Relaxed surfaces of Ba2GaGeP (P21/m)

Miller indices refer to the conventional cell with roughly a = 9.8 Å, b = 4.3 Å, c = 7.9 Å, beta = 109.1°. A slab's termination, or an adsorbate's site, needn't be the most stable one. Unless it was free, the lattice is the bulk crystal's, which may come from another functional.

A (100) slab (8 Ba, 4 Ga, 4 Ge and 4 P atoms), relaxed in r2SCAN:
20
Lattice="4.5121 0 0 0 8.0315 0 0 0 30.6687" pbc="T T F"
P 3.384 0.894 7.954
Ba 1.128 6.804 8.058
Ba 1.128 2.696 9.094
Ga 3.384 0.034 10.185
Ge 3.384 5.35 10.179
Ge 1.128 0.356 11.542
Ga 1.128 5.708 11.547
Ba 3.384 3.016 12.651
Ba 3.384 7.08 13.746
P 1.128 4.807 13.791
Ba 1.128 5.246 16.923
P 3.384 7.519 16.878
Ba 1.128 1.279 18.018
Ge 3.384 3.939 19.127
Ga 3.384 6.618 19.122
Ga 1.128 4.26 20.484
Ge 1.128 6.976 20.49
Ba 3.384 1.598 21.575
Ba 3.384 5.522 22.611
P 1.128 3.4 22.715
